Relaxed structures from a DFT study of N on O's site in amorphous In-Zn oxide (In:Zn = 1:1)

They can include metastable forms and reference structures, such as a clean host or a free molecule. Learned potentials proposed many of the starting structures, and made any amorphous part.

A periodic cell (In36NO89Zn36, charge +1), relaxed in r2SCAN:
162
Lattice="12.7562 0 0 0 12.7562 0 0 0 12.7562" pbc="T T T"
In 8.336 5.853 0.168
O 0.472 7.147 0.176
In 4.734 7.664 0.225
O 10.824 12.292 0.341
In 8.898 1.109 0.363
O 6.805 1.799 0.631
O 2.076 3.866 0.587
O 6.863 7.236 0.594
O 3.867 11.164 0.711
O 3.427 1.12 0.921
In 5.398 0.065 0.96
Zn 4.033 4.467 0.986
In 10.882 4.191 1.132
O 10.263 6.203 1.109
In 11.044 10.275 1.098
In 1.993 12.286 1.12
N 8.967 9.517 1.172
O 0.542 10.521 1.211
O 10.442 2.177 1.271
O 3.599 6.26 1.294
O 6.552 11.107 1.347
Zn 11.751 0.703 1.567
O 0.759 1.311 1.954
Zn 6.679 3.201 1.978
O 7.51 4.966 1.964
Zn 5.016 10.252 2.21
O 8.62 0.385 2.278
In 0.265 6.797 2.322
O 5.151 8.318 2.256
O 4.782 3.428 2.448
O 12.644 4.709 2.407
O 11.838 8.513 2.392
In 1.508 3.376 2.516
O 8.301 8.934 2.466
In 8.32 11.136 2.502
Zn 3.889 1.754 2.771
In 6.939 7.117 2.79
O 1.855 8.032 2.898
O 5.021 0.27 3.141
In 0.92 9.835 3.149
In 3.674 7.157 3.235
O 10.356 10.609 3.226
O 10.285 3.791 3.341
O 1.95 11.749 3.321
In 9.725 1.726 3.457
Zn 8.649 4.797 3.52
In 10.094 8.485 3.517
O 11.428 0.394 3.606
O 7.54 2.41 3.591
O 8.913 6.751 3.702
Zn 6.748 0.552 3.916
O 5.376 6.035 3.929
O 2.408 2.03 3.986
O 2.491 4.825 4.023
In 0.703 0.733 4.101
O 4.74 10.293 4.117
Zn 4.531 4.294 4.154
Zn 3.719 11.871 4.337
In 11.843 4.546 4.497
O 12.722 6.469 4.549
O 7.632 11.602 4.464
Zn 11.229 11.459 4.718
O 12.686 9.744 4.952
O 0.077 2.735 5.059
In 6.428 10.037 5.315
Zn 1.824 6.297 5.414
O 6.84 7.971 5.369
O 8.337 4.765 5.453
O 3.387 7.467 5.5
O 9.46 1.598 5.606
In 7.591 2.853 5.615
Zn 9.119 6.61 5.634
O 10.21 8.321 5.644
Zn 5.233 6.717 5.741
Zn 12.149 7.983 5.74
In 2.252 3.316 5.755
O 4.44 3.256 5.778
O 0.438 12.395 5.928
O 6.691 0.947 5.956
O 3.61 12.666 6.124
Zn 4.802 1.443 6.283
Zn 11.228 2.31 6.282
Zn 1.03 10.471 6.308
In 8.496 12.479 6.412
O 11.016 4.327 6.472
O 10.426 11.485 6.49
O 1.624 5.005 6.855
O 7.981 10.451 6.895
Zn 1.917 0.336 7.003
Zn 3.717 8.709 7.033
Zn 9.761 9.64 7.064
O 5.275 9.978 7.067
Zn 7.314 7.384 7.173
O 2.604 10.309 7.328
O 12.657 7.122 7.374
Zn 9.22 4.423 7.469
Zn 12.422 5.218 7.475
O 2.048 2.212 7.568
O 7.376 3.324 7.598
O 5.706 6.309 7.555
O 8.996 6.381 7.589
O 11.455 1.372 7.924
O 12.69 10.082 8.004
In 4.309 11.614 8.024
In 11.877 12.02 7.953
O 4.893 0.986 8.283
Zn 6.849 10.055 8.375
O 8.257 0.366 8.517
Zn 6.762 1.626 8.488
In 5.988 4.519 8.564
Zn 2.037 4.776 8.749
O 1.024 12.684 8.764
Zn 3.577 2.214 8.949
O 3.916 8.129 8.904
O 7.37 8.311 8.912
O 10.151 9.007 8.936
O 3.949 4.139 9.001
In 12.091 8.216 8.989
In 0.45 2.028 9.12
O 0.101 4.107 9.054
Zn 1.65 10.268 9.056
O 9.657 3.524 9.239
In 9.967 1.322 9.511
O 5.85 11.172 9.51
In 9.066 7.124 9.556
In 5.73 7.414 9.742
O 7.249 5.683 9.94
O 3.156 11.26 9.907
O 10.954 12.046 9.898
O 6.504 2.87 10.031
O 11.134 6.505 10.099
O 0.99 8.746 10.205
O 2.303 1.923 10.445
In 2.722 7.529 10.445
Zn 8.105 3.869 10.502
In 11.236 4.198 10.465
Zn 10.237 10.318 10.484
In 7.365 12.239 10.471
Zn 2.059 12.73 10.496
O 2.062 5.552 10.587
O 11.708 1.928 10.692
Zn 3.922 4.705 10.885
O 8.61 1.045 11.129
O 8.446 10.601 11.098
O 4.564 6.5 11.186
In 4.509 10.721 11.416
Zn 11.932 0.036 11.5
O 5.743 9.008 11.538
O 5.595 0.03 11.603
O 9.014 7.486 11.607
Zn 5.878 2.122 11.674
O 11.488 9.31 11.942
O 9.236 4.202 12.026
O 0.997 12.279 11.994
O 4.499 3.429 12.14
O 3.019 8.865 12.075
O 12.057 4.75 12.236
In 11.148 7.128 12.186
Zn 2.793 2.339 12.284
Zn 1.149 5.278 12.32
In 7.694 9.085 12.345
In 0.934 9.207 12.347

A periodic cell (In36NO89Zn36, charge +1), relaxed in HSE06:
162
Lattice="12.7562 0 0 0 12.7562 0 0 0 12.7562" pbc="T T T"
In 8.26 5.748 0.202
O 0.425 7.069 0.232
In 4.723 7.67 0.209
In 8.727 1.712 0.318
O 11.031 12.133 0.347
O 1.997 3.854 0.607
O 6.856 7.21 0.56
O 6.638 1.921 0.662
O 3.906 11.167 0.679
O 3.405 1.109 0.937
In 5.382 0.11 0.975
Zn 3.951 4.47 0.991
O 10.187 6.096 1.047
In 11.059 10.191 1.069
In 2.011 12.242 1.113
O 10.544 2.202 1.215
In 10.956 4.18 1.175
N 8.921 9.571 1.162
O 0.619 10.421 1.179
O 3.62 6.283 1.317
O 6.566 11.219 1.391
Zn 11.709 0.644 1.575
O 0.735 1.298 1.987
O 7.432 5.004 2.049
O 8.693 0.519 2.081
Zn 6.569 3.258 2.091
O 5.171 8.341 2.225
Zn 5.098 10.279 2.216
O 12.635 4.712 2.428
In 0.256 6.793 2.379
O 11.787 8.476 2.4
O 8.287 8.991 2.416
In 8.391 11.282 2.395
In 1.465 3.336 2.539
O 4.675 3.454 2.481
In 6.928 7.129 2.738
Zn 3.849 1.745 2.789
O 1.837 8.008 2.964
In 0.922 9.827 3.139
O 4.998 0.284 3.166
In 3.701 7.223 3.226
O 10.356 10.63 3.191
O 10.266 3.771 3.349
O 1.956 11.718 3.304
In 9.71 1.706 3.437
Zn 8.666 4.834 3.525
In 10.033 8.545 3.515
O 11.406 0.399 3.632
O 7.508 2.381 3.615
O 8.868 6.8 3.664
O 5.358 6.079 3.932
Zn 6.706 0.537 3.978
O 2.374 2.009 4.009
O 2.432 4.793 4.034
In 0.689 0.71 4.087
O 4.818 10.299 4.13
Zn 4.466 4.348 4.173
Zn 3.735 11.845 4.338
O 7.704 11.642 4.426
In 11.815 4.523 4.516
O 12.69 6.436 4.563
Zn 11.216 11.45 4.712
O 12.694 9.734 4.933
O 0.062 2.738 5.053
In 6.493 10.066 5.327
Zn 1.845 6.292 5.381
O 6.89 7.995 5.441
O 8.344 4.778 5.45
O 3.401 7.487 5.49
O 9.468 1.599 5.588
In 7.634 2.856 5.621
Zn 9 6.685 5.606
O 10.183 8.347 5.62
Zn 5.254 6.754 5.742
Zn 12.113 7.973 5.719
In 2.233 3.304 5.75
O 4.41 3.257 5.773
O 0.459 12.39 5.912
O 6.715 0.962 6
O 3.649 12.642 6.127
Zn 4.803 1.452 6.284
Zn 11.238 2.286 6.284
Zn 1.02 10.461 6.311
In 8.527 12.504 6.428
O 11.021 4.305 6.495
O 10.446 11.496 6.499
O 1.647 5.014 6.834
O 7.998 10.489 6.901
Zn 1.947 0.305 6.981
Zn 3.738 8.738 7.034
Zn 9.774 9.653 7.064
O 5.314 9.999 7.079
Zn 7.282 7.394 7.251
O 2.616 10.321 7.325
Zn 12.458 5.229 7.423
O 12.647 7.138 7.362
O 2.059 2.186 7.544
Zn 9.229 4.46 7.467
O 7.413 3.334 7.6
O 5.696 6.294 7.563
O 8.988 6.411 7.581
O 11.469 1.357 7.934
O 12.696 10.082 8.007
In 4.35 11.618 8.032
In 11.893 12.015 7.963
O 4.898 0.982 8.277
Zn 6.886 10.075 8.405
O 8.307 0.383 8.536
Zn 6.782 1.605 8.482
In 5.998 4.503 8.546
Zn 2.077 4.784 8.72
O 1.055 12.65 8.753
Zn 3.588 2.22 8.931
O 3.938 8.111 8.898
O 10.175 8.99 8.933
O 0.176 4.071 8.979
O 3.965 4.145 8.988
In 12.112 8.213 8.986
O 7.37 8.321 8.975
In 0.495 1.983 9.092
Zn 1.672 10.274 9.053
O 9.679 3.561 9.308
In 10 1.312 9.546
In 9.088 7.123 9.542
O 5.91 11.228 9.529
In 5.733 7.397 9.749
O 7.254 5.66 9.912
O 3.212 11.244 9.91
O 10.992 12.037 9.903
O 6.473 2.853 10.012
O 11.146 6.481 10.067
O 1.004 8.737 10.197
In 11.37 4.179 10.344
O 2.316 1.921 10.421
In 2.74 7.531 10.425
Zn 8.085 3.867 10.482
Zn 10.262 10.315 10.481
Zn 2.113 12.719 10.484
O 2.041 5.574 10.578
In 7.43 12.241 10.552
O 11.762 1.94 10.652
Zn 3.895 4.718 10.865
O 8.447 10.525 11.039
O 8.678 1.016 11.171
O 4.575 6.496 11.177
In 4.591 10.775 11.412
Zn 11.976 0.014 11.519
O 5.636 0.051 11.625
Zn 5.774 2.152 11.648
O 8.996 7.356 11.604
O 5.749 9.023 11.563
O 11.495 9.193 11.932
O 1.073 12.382 12.009
O 4.399 3.44 12.134
O 2.995 8.777 12.097
O 11.971 4.756 12.175
In 11.12 7.047 12.17
Zn 2.721 2.319 12.301
O 8.818 3.864 12.289
Zn 1.109 5.263 12.311
In 7.736 9.013 12.309
In 0.932 9.08 12.362

A periodic cell (In36NO89Zn36, net moment 1 μB), relaxed in r2SCAN:
162
Lattice="12.7562 0 0 0 12.7562 0 0 0 12.7562" pbc="T T T"
O 0.46 7.171 0.169
In 8.963 0.962 0.312
In 8.375 5.962 0.255
In 4.753 7.643 0.265
O 10.912 12.364 0.301
O 6.818 1.663 0.569
O 2.115 3.839 0.583
O 3.861 11.136 0.691
O 6.926 7.375 0.831
O 3.446 1.08 0.886
In 5.417 12.754 0.918
Zn 4.098 4.39 0.965
In 10.849 4.184 1.087
O 10.387 6.251 1.117
N 9.154 9.759 1.069
In 11.154 10.375 1.098
In 2.012 12.252 1.115
O 10.405 2.177 1.237
O 3.596 6.174 1.209
O 0.591 10.489 1.23
O 6.541 10.976 1.222
Zn 11.776 0.79 1.564
O 7.633 4.713 1.738
O 0.809 1.301 1.933
Zn 6.724 3.052 1.91
O 8.659 0.31 2.214
Zn 4.979 10.233 2.211
In 0.042 6.801 2.303
O 4.908 8.304 2.285
O 4.837 3.374 2.438
O 12.608 4.682 2.409
O 11.737 8.571 2.439
In 1.511 3.417 2.509
In 8.241 11.091 2.55
Zn 3.874 1.723 2.724
O 1.734 7.921 2.911
In 6.787 7.413 3.029
O 5.019 0.247 3.097
In 3.519 6.951 3.194
In 0.91 9.777 3.175
O 10.367 10.695 3.249
O 10.218 3.79 3.315
O 1.963 11.714 3.331
In 9.672 1.702 3.411
Zn 8.583 4.875 3.377
O 8.826 6.831 3.484
In 9.868 8.651 3.473
O 7.727 9.262 3.491
O 11.449 0.454 3.6
O 7.519 2.351 3.6
O 5.329 6.038 3.932
Zn 6.646 0.6 4.026
O 2.42 2.065 3.962
O 2.523 4.882 3.971
In 0.736 0.733 4.08
Zn 4.587 4.249 4.133
O 4.845 10.336 4.119
Zn 3.745 11.835 4.352
In 11.762 4.516 4.483
O 7.661 11.807 4.538
O 12.645 6.426 4.556
Zn 11.251 11.506 4.733
O 12.684 9.711 4.98
O 0.098 2.756 5.052
In 6.594 9.961 5.225
O 8.253 4.878 5.292
Zn 1.728 6.353 5.447
Zn 8.902 6.71 5.525
O 3.334 7.446 5.538
O 6.807 7.789 5.528
O 9.481 1.624 5.584
In 7.677 2.934 5.595
O 10.109 8.312 5.591
In 2.235 3.348 5.741
Zn 12.03 7.953 5.684
O 4.401 3.296 5.786
Zn 5.144 6.646 5.797
O 0.451 12.389 5.901
O 6.693 1.096 6.079
O 3.621 12.694 6.109
Zn 4.778 1.495 6.308
Zn 11.25 2.278 6.261
Zn 1.041 10.451 6.303
In 8.52 12.499 6.398
O 10.986 4.28 6.482
O 10.454 11.484 6.505
O 1.604 5.015 6.858
O 8.019 10.441 6.858
Zn 1.921 0.338 6.99
Zn 3.77 8.717 7.013
O 5.318 9.981 6.97
Zn 9.771 9.621 7.057
O 12.595 7.119 7.333
Zn 7.267 7.206 7.303
O 2.637 10.313 7.293
Zn 9.275 4.452 7.545
Zn 12.395 5.209 7.461
O 2.052 2.222 7.555
O 7.456 3.426 7.584
O 5.602 6.248 7.645
O 9.025 6.376 7.604
O 11.472 1.36 7.913
O 12.73 10.078 8.015
In 4.353 11.601 7.976
In 11.895 12.005 7.965
O 4.905 0.98 8.299
Zn 6.845 9.999 8.285
Zn 6.803 1.653 8.367
O 8.282 0.367 8.492
In 6 4.489 8.638
O 1.037 12.694 8.746
Zn 2.038 4.754 8.751
O 3.961 8.207 8.938
O 7.381 8.301 8.939
O 10.162 9.016 8.944
Zn 3.573 2.184 8.959
O 3.941 4.101 9.029
In 12.102 8.22 8.972
Zn 1.713 10.217 9.033
In 0.455 2.035 9.105
O 0.099 4.118 9.05
O 9.697 3.507 9.275
In 9.992 1.32 9.506
O 5.877 11.115 9.46
In 9.074 7.134 9.593
In 5.751 7.436 9.807
O 3.187 11.243 9.87
O 10.964 12.039 9.893
O 6.575 2.847 10.006
O 7.27 5.69 9.977
O 11.143 6.53 10.124
O 1.029 8.705 10.168
O 2.292 1.891 10.445
In 2.757 7.506 10.436
In 7.361 12.234 10.401
Zn 8.148 3.883 10.547
In 11.257 4.219 10.505
Zn 10.236 10.32 10.513
Zn 2.08 12.698 10.468
O 2.079 5.544 10.596
O 11.743 1.905 10.685
Zn 3.914 4.688 10.908
O 8.61 1.043 11.093
O 8.452 10.648 11.146
O 4.593 6.474 11.216
In 4.521 10.679 11.386
Zn 12.005 0.033 11.456
O 5.577 12.731 11.544
Zn 5.905 2.061 11.623
O 5.773 8.972 11.571
O 8.991 7.554 11.656
O 11.561 9.357 11.891
O 9.35 4.37 11.967
O 1.039 12.161 11.962
O 4.528 3.367 12.101
O 3.046 8.854 12.056
In 11.152 7.217 12.168
Zn 2.796 2.311 12.275
O 12.149 4.654 12.264
In 0.972 9.225 12.308
Zn 1.189 5.304 12.367
In 7.677 9.192 12.478

A periodic cell (In36NO89Zn36, net moment 1 μB), relaxed in HSE06:
162
Lattice="12.7562 0 0 0 12.7562 0 0 0 12.7562" pbc="T T T"
O 0.428 7.121 0.191
In 8.954 0.973 0.326
In 8.367 5.937 0.253
In 4.735 7.658 0.256
O 10.913 12.348 0.314
O 6.825 1.675 0.58
O 2.112 3.837 0.602
O 3.87 11.146 0.665
O 6.928 7.37 0.791
In 5.416 0.019 0.926
O 3.449 1.075 0.897
Zn 4.089 4.387 0.975
N 9.129 9.79 1.039
In 10.858 4.175 1.079
O 10.363 6.217 1.092
In 11.145 10.359 1.087
In 2.022 12.246 1.112
O 10.398 2.182 1.231
O 3.635 6.183 1.233
O 0.587 10.456 1.209
O 6.546 11.036 1.261
Zn 11.764 0.784 1.576
O 7.627 4.733 1.76
O 0.798 1.305 1.947
Zn 6.727 3.065 1.932
O 8.689 0.302 2.219
Zn 5.007 10.253 2.219
In 0.054 6.796 2.328
O 4.923 8.323 2.26
O 4.838 3.38 2.448
O 12.607 4.686 2.406
O 11.712 8.539 2.43
In 1.492 3.41 2.513
In 8.245 11.089 2.559
Zn 3.877 1.729 2.734
O 1.739 7.927 2.904
In 6.794 7.422 2.959
O 5.023 0.256 3.108
In 3.54 6.99 3.187
In 0.905 9.776 3.159
O 10.372 10.675 3.236
O 10.237 3.777 3.315
O 1.961 11.702 3.303
In 9.677 1.701 3.416
Zn 8.618 4.882 3.385
O 8.802 6.846 3.463
In 9.865 8.65 3.487
O 7.719 9.257 3.492
O 11.449 0.456 3.61
O 7.539 2.347 3.608
O 5.346 6.074 3.918
Zn 6.662 0.592 4.029
O 2.404 2.074 3.952
O 2.518 4.889 3.97
In 0.738 0.731 4.067
Zn 4.56 4.284 4.124
O 4.868 10.338 4.13
Zn 3.754 11.83 4.354
In 11.767 4.506 4.486
O 7.68 11.799 4.548
O 12.651 6.407 4.556
Zn 11.24 11.508 4.727
O 0.102 2.758 5.044
O 12.711 9.692 4.966
In 6.609 9.955 5.234
O 8.305 4.86 5.312
Zn 1.763 6.324 5.427
Zn 8.805 6.763 5.509
O 3.353 7.454 5.523
O 9.484 1.617 5.583
In 7.696 2.926 5.594
O 6.868 7.792 5.587
O 10.109 8.313 5.582
In 2.229 3.34 5.738
Zn 12.027 7.936 5.681
O 4.376 3.286 5.761
Zn 5.176 6.674 5.782
O 0.467 12.392 5.879
O 6.701 1.101 6.073
O 3.62 12.684 6.117
Zn 4.78 1.492 6.303
Zn 11.255 2.274 6.267
Zn 1.027 10.459 6.313
In 8.523 12.501 6.406
O 11.008 4.274 6.477
O 10.46 11.493 6.511
O 1.611 5.007 6.853
O 8.02 10.454 6.869
Zn 1.915 0.343 6.988
Zn 3.766 8.723 7.022
Zn 9.77 9.624 7.049
O 5.32 9.985 6.973
O 12.587 7.123 7.344
O 2.636 10.317 7.306
Zn 7.244 7.185 7.38
Zn 9.273 4.478 7.502
Zn 12.41 5.208 7.458
O 2.039 2.225 7.551
O 7.431 3.433 7.567
O 5.576 6.236 7.637
O 9.018 6.395 7.622
O 11.473 1.349 7.919
O 12.729 10.087 8.027
In 4.353 11.6 7.974
In 11.891 12.004 7.983
O 4.897 0.978 8.289
Zn 6.84 9.998 8.291
Zn 6.798 1.658 8.361
O 8.286 0.38 8.495
In 5.989 4.487 8.624
O 1.029 12.699 8.748
Zn 2.044 4.741 8.751
O 3.958 8.186 8.948
O 10.178 9.008 8.942
Zn 3.564 2.182 8.954
O 3.949 4.097 9.032
In 12.11 8.218 8.975
O 7.368 8.312 8.989
Zn 1.718 10.211 9.043
In 0.451 2.033 9.107
O 0.101 4.111 9.054
O 9.699 3.511 9.251
In 9.988 1.325 9.505
O 5.879 11.145 9.452
In 9.084 7.148 9.591
In 5.74 7.436 9.823
O 7.241 5.698 9.945
O 3.193 11.247 9.887
O 10.967 12.039 9.898
O 6.575 2.85 10.001
O 11.139 6.532 10.136
O 1.024 8.695 10.178
O 2.288 1.899 10.44
In 2.755 7.505 10.44
In 7.372 12.234 10.403
Zn 8.147 3.911 10.502
In 11.246 4.21 10.488
Zn 10.233 10.321 10.503
Zn 2.07 12.7 10.472
O 2.084 5.551 10.596
O 11.729 1.913 10.663
Zn 3.921 4.694 10.904
O 8.633 1.007 11.107
O 8.433 10.621 11.099
O 4.594 6.483 11.223
In 4.551 10.724 11.383
Zn 11.989 0.053 11.47
Zn 5.916 2.08 11.632
O 8.983 7.532 11.648
O 5.756 8.999 11.588
O 5.607 12.731 11.557
O 11.561 9.318 11.91
O 9.324 4.37 11.95
O 1.038 12.272 11.999
O 4.517 3.37 12.103
O 3.013 8.804 12.08
O 12.134 4.605 12.246
In 11.134 7.196 12.171
Zn 2.791 2.307 12.282
Zn 1.167 5.269 12.348
In 0.956 9.136 12.342
In 7.695 9.164 12.431

A periodic cell (In36NO89Zn36, charge -1), relaxed in r2SCAN:
162
Lattice="12.7562 0 0 0 12.7562 0 0 0 12.7562" pbc="T T T"
In 8.309 5.949 0.244
O 0.426 7.104 0.2
O 10.879 12.399 0.166
In 9.03 0.94 0.319
In 4.729 7.602 0.289
O 6.866 1.539 0.568
O 1.994 3.74 0.66
O 3.863 11.084 0.65
O 3.399 1.025 0.866
O 6.907 7.387 0.878
In 5.376 12.699 0.883
Zn 3.951 4.33 0.999
O 0.689 10.409 1.008
In 11.194 10.428 0.952
In 10.795 4.202 1.115
O 10.269 6.299 1.148
In 1.982 12.203 1.095
O 3.518 6.143 1.201
O 6.536 10.899 1.17
O 10.449 2.151 1.305
N 9.289 9.7 1.379
Zn 11.699 0.571 1.697
O 7.627 4.607 1.672
Zn 6.693 2.972 1.84
O 0.69 1.28 2.048
O 8.917 0.19 2.25
Zn 4.896 10.201 2.201
O 12.544 4.788 2.337
O 4.78 8.276 2.296
O 4.839 3.301 2.373
In 0.092 6.871 2.361
O 11.715 8.612 2.489
In 8.123 11.059 2.543
In 1.369 3.376 2.649
Zn 3.828 1.674 2.684
O 1.706 8.077 2.899
O 11.789 11.508 2.875
O 5.024 0.193 3.017
In 9.688 8.401 3.03
In 6.618 7.43 3.058
In 0.684 9.943 3.121
In 3.358 6.898 3.222
O 10.147 3.845 3.305
O 2 11.712 3.277
Zn 8.435 4.781 3.399
In 9.585 1.765 3.478
O 8.594 6.718 3.458
O 7.6 9.239 3.525
O 7.443 2.307 3.569
O 2.624 4.818 3.839
O 5.233 6.047 3.948
Zn 6.573 0.537 4.048
Zn 4.6 4.211 4.031
In 0.772 0.698 4.089
O 2.552 1.895 4.077
O 4.861 10.357 4.11
Zn 3.71 11.821 4.33
O 11.383 1 4.394
In 11.719 4.571 4.437
O 7.694 11.786 4.507
O 12.648 6.453 4.566
O 0.41 3.099 4.665
Zn 11.374 11.677 4.759
O 12.707 9.66 5.048
In 6.572 9.938 5.249
O 9.969 8.352 5.342
O 8.2 4.807 5.352
Zn 8.716 6.773 5.464
Zn 11.848 7.982 5.536
In 7.35 2.928 5.59
O 3.254 7.457 5.638
O 6.749 7.747 5.58
O 9.157 1.68 5.682
In 2.309 3.474 5.667
O 4.525 3.325 5.759
Zn 5.055 6.586 5.817
Zn 1.511 6.669 5.857
O 0.494 12.307 5.896
O 6.521 0.994 6.027
Zn 11.068 2.079 6.088
O 3.597 12.612 6.135
Zn 4.646 1.475 6.293
Zn 1.094 10.362 6.328
O 11.013 4.119 6.41
O 10.437 11.474 6.428
In 8.457 12.517 6.399
O 1.628 5.043 6.916
Zn 9.74 9.597 6.905
O 7.999 10.46 6.858
Zn 1.91 0.359 6.966
O 5.32 9.984 6.988
Zn 3.827 8.687 7.089
O 12.59 7.1 7.202
Zn 9.21 4.405 7.367
Zn 12.363 5.128 7.39
Zn 7.194 7.12 7.358
O 2.654 10.25 7.366
O 2.034 2.258 7.457
O 9.008 6.357 7.546
O 7.324 3.374 7.598
O 5.523 6.204 7.64
O 11.43 1.332 7.825
In 11.889 11.978 7.929
In 4.332 11.588 7.996
O 0.001 10.073 8.074
O 4.837 0.973 8.312
Zn 6.846 9.991 8.293
Zn 6.717 1.639 8.427
O 8.198 0.351 8.502
In 5.948 4.495 8.676
O 1.014 12.736 8.72
Zn 2 4.727 8.807
O 10.166 9.007 8.829
Zn 3.511 2.196 8.935
In 12.103 8.184 8.903
O 7.389 8.293 8.923
In 0.404 2.055 9.009
O 0.055 4.138 9.029
O 4.066 8.227 9.021
O 3.904 4.099 9.056
Zn 1.722 10.163 9.088
O 9.63 3.518 9.189
In 9.934 1.327 9.431
O 5.861 11.084 9.484
In 9.086 7.142 9.55
O 10.945 12.05 9.842
O 3.145 11.246 9.918
O 7.272 5.706 9.965
In 5.842 7.472 9.964
O 6.527 2.857 10.061
O 11.122 6.533 10.057
O 1.059 8.568 10.12
O 2.218 1.965 10.39
In 2.815 7.401 10.405
Zn 10.244 10.303 10.443
In 7.371 12.2 10.439
Zn 2.06 12.742 10.439
Zn 8.13 3.87 10.517
In 11.188 4.202 10.461
O 11.673 1.975 10.586
O 2.067 5.48 10.669
Zn 3.9 4.614 10.956
O 8.62 1.034 11.088
O 4.631 6.396 11.247
O 8.48 10.613 11.165
Zn 11.976 0.155 11.401
In 4.534 10.605 11.364
O 5.565 12.709 11.526
O 5.848 8.951 11.641
Zn 5.871 2.024 11.66
O 8.968 7.553 11.651
O 11.552 9.277 11.811
O 9.319 4.373 11.938
O 3.088 8.77 12.005
O 1.023 12.552 12.003
O 4.445 3.274 12.148
O 12.021 4.772 12.226
In 11.128 7.123 12.152
Zn 2.659 2.246 12.283
In 0.996 9.03 12.272
Zn 1.13 5.225 12.44
In 7.797 9.244 12.635

A periodic cell (In36NO89Zn36, charge -1), relaxed in HSE06:
162
Lattice="12.7562 0 0 0 12.7562 0 0 0 12.7562" pbc="T T T"
O 0.395 7.085 0.203
O 10.874 12.388 0.182
In 9.024 0.936 0.329
In 8.315 5.946 0.252
In 4.717 7.616 0.282
O 6.869 1.547 0.575
O 3.881 11.086 0.633
O 1.996 3.741 0.677
O 3.401 1.004 0.858
O 6.911 7.391 0.859
In 5.384 12.703 0.883
Zn 3.952 4.321 1.007
O 0.687 10.386 1.01
In 11.191 10.424 0.974
In 10.812 4.193 1.106
O 10.271 6.269 1.12
In 1.997 12.177 1.079
O 3.549 6.143 1.198
O 6.549 10.918 1.183
O 10.432 2.157 1.296
N 9.287 9.702 1.403
Zn 11.697 0.571 1.696
O 7.617 4.627 1.68
Zn 6.697 2.983 1.856
O 0.682 1.285 2.037
Zn 4.918 10.206 2.204
O 8.918 0.19 2.254
O 12.542 4.79 2.333
O 4.783 8.282 2.278
O 4.841 3.302 2.388
In 0.083 6.865 2.366
O 11.701 8.59 2.506
In 8.123 11.061 2.552
Zn 3.835 1.668 2.673
In 1.362 3.382 2.656
O 1.7 8.059 2.887
O 11.8 11.488 2.885
O 5.043 0.2 3.01
In 6.617 7.434 3.019
In 9.68 8.421 3.058
In 0.683 9.93 3.117
In 3.361 6.898 3.192
O 2.008 11.7 3.249
O 10.162 3.838 3.303
Zn 8.465 4.796 3.394
O 8.582 6.737 3.445
In 9.601 1.764 3.468
O 7.58 9.236 3.527
O 7.475 2.318 3.576
O 2.61 4.84 3.835
O 5.233 6.071 3.929
Zn 6.595 0.548 4.043
In 0.788 0.679 4.05
O 2.527 1.91 4.037
Zn 4.574 4.23 4.035
O 4.875 10.366 4.112
Zn 3.716 11.821 4.33
O 11.401 1.008 4.369
In 11.721 4.566 4.435
O 7.7 11.781 4.511
O 12.641 6.438 4.567
O 0.413 3.117 4.662
Zn 11.399 11.702 4.774
O -0.001 9.629 5.044
O 9.975 8.358 5.336
In 6.57 9.934 5.252
O 8.229 4.805 5.355
Zn 8.676 6.802 5.459
Zn 11.855 7.974 5.533
In 7.424 2.915 5.596
O 3.255 7.473 5.646
O 6.77 7.757 5.618
O 9.182 1.649 5.672
O 4.455 3.32 5.749
In 2.289 3.469 5.666
Zn 1.527 6.647 5.835
Zn 5.057 6.613 5.796
O 0.504 12.312 5.859
O 6.536 1.018 6.016
Zn 11.087 2.067 6.088
O 3.592 12.62 6.134
Zn 4.658 1.481 6.291
Zn 1.088 10.376 6.344
O 11.025 4.112 6.403
O 10.446 11.479 6.44
In 8.459 12.51 6.401
O 1.623 5.037 6.915
Zn 9.735 9.603 6.9
O 7.995 10.469 6.855
Zn 1.896 0.365 6.958
O 5.314 10.001 6.985
Zn 3.818 8.699 7.105
O 12.58 7.1 7.213
Zn 9.226 4.433 7.362
Zn 12.372 5.124 7.391
Zn 7.17 7.089 7.401
O 2.656 10.269 7.385
O 2.01 2.259 7.461
O 7.309 3.379 7.588
O 5.502 6.175 7.609
O 9.001 6.373 7.564
O 11.427 1.317 7.833
In 4.332 11.596 7.996
In 11.876 11.971 7.958
O 12.753 10.079 8.081
O 4.831 0.972 8.305
Zn 6.833 9.986 8.284
Zn 6.718 1.644 8.428
O 8.203 0.356 8.503
In 5.933 4.491 8.658
O 1.001 12.734 8.716
Zn 1.999 4.717 8.808
O 10.178 9.004 8.835
Zn 3.496 2.192 8.93
In 12.108 8.182 8.902
O 7.376 8.297 8.942
In 0.394 2.048 9.012
O 0.049 4.126 9.035
O 4.071 8.203 9.031
O 3.906 4.09 9.063
Zn 1.725 10.164 9.099
O 9.638 3.513 9.185
In 9.931 1.324 9.438
O 5.87 11.105 9.475
In 9.087 7.165 9.552
O 7.241 5.718 9.93
O 3.157 11.251 9.93
O 10.937 12.042 9.852
In 5.841 7.486 9.991
O 6.529 2.864 10.056
O 11.113 6.544 10.072
O 1.049 8.57 10.129
O 2.209 1.954 10.392
In 2.813 7.412 10.414
In 7.383 12.188 10.445
Zn 2.046 12.736 10.44
Zn 8.125 3.91 10.482
In 11.181 4.193 10.457
Zn 10.239 10.295 10.459
O 11.665 1.963 10.576
O 2.073 5.498 10.663
Zn 3.908 4.629 10.953
O 8.635 0.997 11.1
O 8.469 10.597 11.174
O 4.633 6.411 11.254
Zn 11.968 0.149 11.413
In 4.554 10.633 11.361
O 5.592 12.699 11.537
Zn 5.881 2.036 11.663
O 8.956 7.551 11.65
O 5.836 8.97 11.654
O 11.542 9.268 11.843
O 9.301 4.392 11.921
O 3.061 8.751 12.019
O 1.02 12.532 12.009
O 4.438 3.278 12.143
O 12.023 4.715 12.215
In 11.109 7.129 12.151
Zn 2.661 2.248 12.291
In 0.98 8.999 12.289
Zn 1.118 5.208 12.425
In 7.805 9.24 12.649
